Relaxed surfaces of SiCO4 (I-4)

Miller indices refer to the conventional cell with roughly a = 4.3 Å, c = 6.7 Å. A slab's termination, or an adsorbate's site, needn't be the most stable one. Unless it was free, the lattice is the bulk crystal's, which may come from another functional.

A (001) slab (10 C, 40 O and 10 Si atoms), relaxed in r2SCAN with the first 28 atoms held:
60
Lattice="4.3554 0 0 0 8.7108 0 0 0 30.1034" pbc="T T F"
O 3.402 1.545 11.862
O 0.953 2.81 11.862
O 3.402 5.901 11.862
O 0.953 7.165 11.862
C 0 2.178 12.638
C 0 6.533 12.638
O 0.632 1.224 13.413
O 3.723 3.131 13.413
O 0.632 5.58 13.413
O 3.723 7.486 13.413
Si 0 0 14.276
Si 0 4.355 14.276
O 3.131 0.632 15.139
O 1.224 3.723 15.139
O 3.131 4.988 15.139
O 1.224 8.079 15.139
C 2.178 0 15.915
C 2.178 4.355 15.915
O 1.545 0.953 16.69
O 2.81 3.402 16.69
O 1.545 5.309 16.69
O 2.81 7.758 16.69
Si 2.178 2.178 17.553
Si 2.178 6.533 17.553
O 3.402 1.545 18.416
O 0.953 2.81 18.416
O 3.402 5.901 18.416
O 0.953 7.165 18.416
O 0.573 4.29 6.221
Si 0.296 3.731 7.592
O 0.009 2.005 7.798
O 2.269 0.092 8.012
O 3.521 4.646 8.52
Si 0.896 0.953 8.565
O 1.591 3.484 8.671
O 4.298 8.273 8.721
C 3.033 8.239 8.879
C 2.512 4.231 9.289
O 1.777 5.332 9.9
O 2.597 7.699 9.944
O 1.465 1.219 10.043
O 3.026 3.474 10.35
Si 2.201 2.269 11.016
Si 2.159 6.448 10.959
C 4.339 2.207 19.192
C 4.339 6.562 19.192
O 3.696 3.185 19.915
O 3.696 7.541 19.914
O 0.585 1.281 20.025
O 0.585 5.636 20.025
Si 4.266 0.05 20.84
Si 4.267 4.406 20.841
O 2.914 0.539 21.602
O 2.915 4.896 21.602
O 0.981 3.806 21.889
O 0.98 8.161 21.888
C 2.222 3.984 22.356
C 2.222 8.336 22.354
O 2.661 3.399 23.285
O 2.663 7.746 23.28

A (001) slab (5 C, 20 O and 5 Si atoms), relaxed in r2SCAN with the first 12 atoms held:
30
Lattice="4.3554 0 0 0 4.3554 0 0 0 29.3279" pbc="T T F"
Si 0 0 11.775
O 0.632 1.224 12.638
O 3.723 3.131 12.638
C 0 2.178 13.413
O 3.402 1.545 14.189
O 0.953 2.81 14.189
Si 2.178 2.178 15.052
O 1.545 0.953 15.915
O 2.81 3.402 15.915
C 2.178 0 16.69
O 3.131 0.632 17.466
O 1.224 3.723 17.466
C 0 2.178 6.785
O 3.407 1.649 7.575
O 0.949 2.706 7.575
Si 2.178 2.178 8.489
O 1.551 0.949 9.353
O 2.804 3.406 9.353
C 2.178 0 10.135
O 3.132 0.631 10.911
O 1.224 3.725 10.911
Si 0 0 18.329
O 0.622 1.222 19.198
O 3.733 3.134 19.198
C 0 2.178 19.977
O 3.418 1.575 20.773
O 0.938 2.78 20.773
Si 2.178 2.178 21.626
O 1.71 0.624 22.311
O 2.645 3.731 22.311

A (101) slab (8 C, 32 O and 8 Si atoms), relaxed in r2SCAN with the first 22 atoms held:
48
Lattice="4.3554 0 0 0 7.8687 0 0 0 28.2295" pbc="T T F"
O 0.953 0.181 11.936
O 3.131 4.116 11.936
Si 0 3.047 11.985
Si 2.178 6.981 11.985
O 3.723 1.651 12.527
O 1.545 5.585 12.527
C 0 0.477 12.892
C 2.178 4.412 12.892
O 1.224 3.416 12.989
O 3.402 7.35 12.989
O 0.632 0.595 14.115
O 2.81 4.53 14.115
Si 0 0.636 15.612
O 3.131 1.705 15.563
Si 2.178 4.571 15.612
O 0.953 5.639 15.563
O 1.545 3.174 16.154
O 3.723 7.109 16.154
C 2.178 2.001 16.519
C 0 5.935 16.519
O 1.224 1.005 16.616
O 3.402 4.939 16.616
O 0.318 6.232 6.454
Si 4.118 6.265 7.853
O 0.462 3.091 8.05
O 2.797 7.217 8.229
C 3.64 3.527 8.399
O 3.293 4.709 8.369
O 2.857 2.59 8.861
O 0.879 6.306 9.147
O 1.23 0.645 9.235
Si 1.292 2.212 9.209
C 1.899 7.206 9.227
O 2.617 7.021 10.43
O 0.695 2.905 10.535
O 2.786 2.123 17.74
O 0.653 6.053 17.746
Si 2.078 1.835 19.208
Si 0.211 6.056 19.303
O 1.096 3.222 19.408
O 1.276 0.586 19.556
O 3.751 4.552 19.62
O 3.286 6.957 19.63
C 4.217 3.367 19.687
O 3.453 2.4 20.056
O 1.414 5.939 20.359
C 2.447 6.758 20.695
O 2.664 7.119 21.796

A (112) slab (5 C, 20 O and 5 Si atoms), relaxed in r2SCAN with the first 12 atoms held:
30
Lattice="4.4968 0 0 0 6.1595 0 0 0 25.1401" pbc="T T F"
O 2.324 1.767 11.348
O 0.008 5.741 11.548
O 4.194 3.499 11.879
O 1.75 4.393 11.959
Si 2.666 3.08 12.244
C 0.418 4.62 12.244
O 0.215 4.847 13.592
O 2.396 2.661 13.792
O 2.085 0.419 14.123
O 4.138 1.313 14.203
Si 0.557 0 14.488
C 2.805 1.54 14.488
O 1.915 1.651 6.78
O 3.814 3.545 7.394
Si 2.273 2.83 7.648
O 1.365 4.306 7.673
C 0.138 4.281 8.01
O 4.229 4.999 9.01
O 2.15 2.671 9.32
O 1.822 0.405 9.647
O 3.877 1.341 9.733
Si 0.294 0.046 10.01
C 2.532 1.562 9.998
O 2.607 1.729 15.822
O 0.243 5.54 15.986
O 1.992 4.25 16.347
C 0.73 4.365 16.338
O 4.461 3.407 16.608
Si 2.857 2.867 17.003
O 2.564 2.53 18.435
